Relaxed structures: MgS/MgS0.25Se0.75 on GaAs(001)

Each layer is strained to the substrate's lattice, and an alloy is one quasirandom cell.

A superlattice of the two layers (Mg48S30Se18), relaxed in r2SCAN:
96
Lattice="7.9917 0 0 0 7.9917 0 0 0 35.2937" pbc="T T T"
Mg 0.003 0.05 0.693
Mg 0.013 3.946 0.674
Mg 3.984 4.001 0.733
Mg 3.994 7.987 0.751
S 1.982 0.007 2.138
S 6.01 0.007 2.13
S 1.982 3.989 2.132
S 6.01 3.989 2.109
Mg 5.997 2.003 3.541
Mg 1.985 5.992 3.536
Mg 6.007 5.988 3.527
Mg 1.995 1.999 3.551
S 3.999 1.999 4.949
S 3.999 5.992 4.931
S 7.989 1.999 4.957
S 7.989 5.992 4.955
Mg 0 3.996 6.364
Mg 3.996 4 6.354
Mg -0.001 7.991 6.362
Mg 3.997 7.987 6.352
S 2.001 3.996 7.767
S 5.991 3.996 7.767
S 2.001 7.991 7.768
S 5.991 7.991 7.768
Mg 1.999 1.999 9.179
Mg 5.993 1.998 9.176
Mg 1.998 5.992 9.179
Mg 5.993 5.993 9.177
S 3.998 2.001 10.589
S 7.99 2.001 10.589
S 3.998 5.99 10.587
S 7.99 5.991 10.587
Mg 4.002 3.997 12.003
Mg 7.986 3.997 12.005
Mg 3.998 7.99 11.992
Mg 7.99 7.99 11.994
S 2 3.998 13.406
S 5.992 3.999 13.43
S 2 7.989 13.397
S 5.992 7.989 13.405
Mg 2 1.994 14.801
Mg 5.992 1.984 14.823
Mg 2.004 5.997 14.815
Mg 5.987 6.007 14.838
S 0.011 1.98 16.221
S 3.985 1.981 16.229
S 0.011 6.011 16.227
S 3.984 6.012 16.25
Mg 0.003 3.995 17.604
Mg 3.993 3.986 17.625
Mg 0.059 0.001 17.668
Mg 3.936 0.012 17.69
S 1.987 0.012 19.174
Se 6.004 0.012 19.174
Se 1.988 3.982 19.177
Se 6.004 3.982 19.171
Mg 1.995 6.054 20.648
Mg 1.936 1.937 20.698
Mg 5.995 5.992 20.712
Mg 6.056 1.997 20.758
S 0.016 1.99 22.226
Se 3.981 1.991 22.221
Se 3.978 5.998 22.247
Se 0.017 6 22.252
Mg 0.001 0.072 23.744
Mg 0.008 3.922 23.733
Mg 3.996 0.012 23.802
Mg 3.99 3.982 23.796
Se 1.983 0.041 25.337
Se 6.01 0.04 25.336
Se 1.982 3.955 25.339
Se 6.011 3.954 25.338
Mg 1.992 5.995 26.833
Mg 5.999 5.999 26.842
Mg 1.998 1.997 26.965
Mg 5.994 1.989 26.976
S 0.008 1.984 28.396
S 3.988 1.984 28.397
Se 0.006 6.011 28.402
Se 3.989 6.012 28.403
Mg 0.058 0.066 29.916
Mg 3.937 0.073 29.928
Mg 0 3.934 29.856
Mg 3.995 3.929 29.867
S 1.989 0.039 31.417
Se 6.001 0.037 31.421
Se 1.991 3.96 31.423
Se 6 3.96 31.423
Mg 5.993 5.996 32.932
Mg 1.997 6.057 32.862
Mg 1.933 1.937 32.971
Mg 6.058 1.997 33.035
S 0.017 1.988 34.496
Se 3.978 1.989 34.488
Se 0.019 6.004 34.463
Se 3.976 6.003 34.465
